Relaxed structures from a DFT study of the gas-phase reaction H2O + SiF(OSiH3)3 → HF + Si(OH)(OSiH3)3; second reactant: a molecular model of a fluoride, surface modeled: silica

They can include metastable forms and fragments. Learned potentials proposed many of the starting structures.

The products' complex (1 F, 11 H, 4 O and 4 Si atoms, singlet), relaxed in ωB97X-D3(BJ):
20
pbc="F F F"
O -0.415 -1.79 0.875
H 0.846 -1.468 1.928
H -1.256 -2.186 1.125
F 1.589 -0.988 2.279
Si -0.458 -0.469 -0.127
O -0.685 0.884 0.726
Si 0.202 1.969 1.601
H 1.616 1.947 1.161
H 0.096 1.646 3.042
H -0.382 3.31 1.349
O 0.95 -0.432 -0.897
Si 2.516 -0.944 -0.885
H 2.966 -0.998 -2.298
H 3.354 0.018 -0.133
H 2.603 -2.295 -0.283
O -1.706 -0.652 -1.138
Si -2.73 0.388 -1.908
H -3.835 0.768 -0.993
H -1.994 1.605 -2.332
H -3.278 -0.313 -3.092
